Relaxed crystal structures

ErMn3Fe3Sn6 (P6mm), relaxed in r2SCAN:
{"group": "P6mm", "cell": {"a": 5.502, "c": 9.074}, "sites": [["Er", "1a", 0, 0, 0], ["Mn", "3c", 0.5, 0, 0.245], ["Fe", "3c", 0.5, 0, 0.7543], ["Sn", "1a", 0, 0, 0.3384], ["Sn", "1a", 0, 0, 0.6659], ["Sn", "2b", "1/3", "2/3", 0.5065], ["Sn", "2b", "1/3", "2/3", 0.9968]]}

ErV3Co3Sn6 (P6mm), relaxed in r2SCAN:
{"group": "P6mm", "cell": {"a": 5.439, "c": 8.901}, "sites": [["Er", "1a", 0, 0, 0], ["V", "3c", 0.5, 0, 0.2374], ["Co", "3c", 0.5, 0, 0.7439], ["Sn", "1a", 0, 0, 0.3342], ["Sn", "1a", 0, 0, 0.6602], ["Sn", "2b", "1/3", "2/3", 0.503], ["Sn", "2b", "1/3", "2/3", 0.9822]]}

YV3Co3Sn6 (P6mm), relaxed in r2SCAN:
{"group": "P6mm", "cell": {"a": 5.453, "c": 8.915}, "sites": [["Y", "1a", 0, 0, 0], ["V", "3c", 0.5, 0, 0.2402], ["Co", "3c", 0.5, 0, 0.746], ["Sn", "1a", 0, 0, 0.336], ["Sn", "1a", 0, 0, 0.6601], ["Sn", "2b", "1/3", "2/3", 0.5053], ["Sn", "2b", "1/3", "2/3", 0.9847]]}

Gd2Cu2Sn (Cmmm), relaxed in r2SCAN:
{"group": "Cmmm", "cell": {"a": 4.328, "b": 13.788, "c": 3.618}, "sites": [["Gd", "4i", 0, 0.1292, 0], ["Cu", "4j", 0, 0.2972, 0.5], ["Sn", "2c", 0.5, 0, 0.5]]}

Gd2Cu2Sn (P4/mbm), relaxed in r2SCAN:
{"group": "P4/mbm", "cell": {"a": 7.109, "c": 4.249}, "sites": [["Gd", "4h", 0.1751, 0.6751, 0.5], ["Cu", "4g", 0.3788, 0.8788, 0], ["Sn", "2a", 0, 0, 0]]}

V6AlSn (P4/mmm), relaxed in r2SCAN:
{"group": "P4/mmm", "cell": {"a": 4.373, "c": 6.229}, "sites": [["Al", "1a", 0, 0, 0], ["Sn", "1d", 0.5, 0.5, 0.5], ["V", "1b", 0, 0, 0.5], ["V", "1c", 0.5, 0.5, 0], ["V", "4i", 0, 0.5, 0.2382]]}
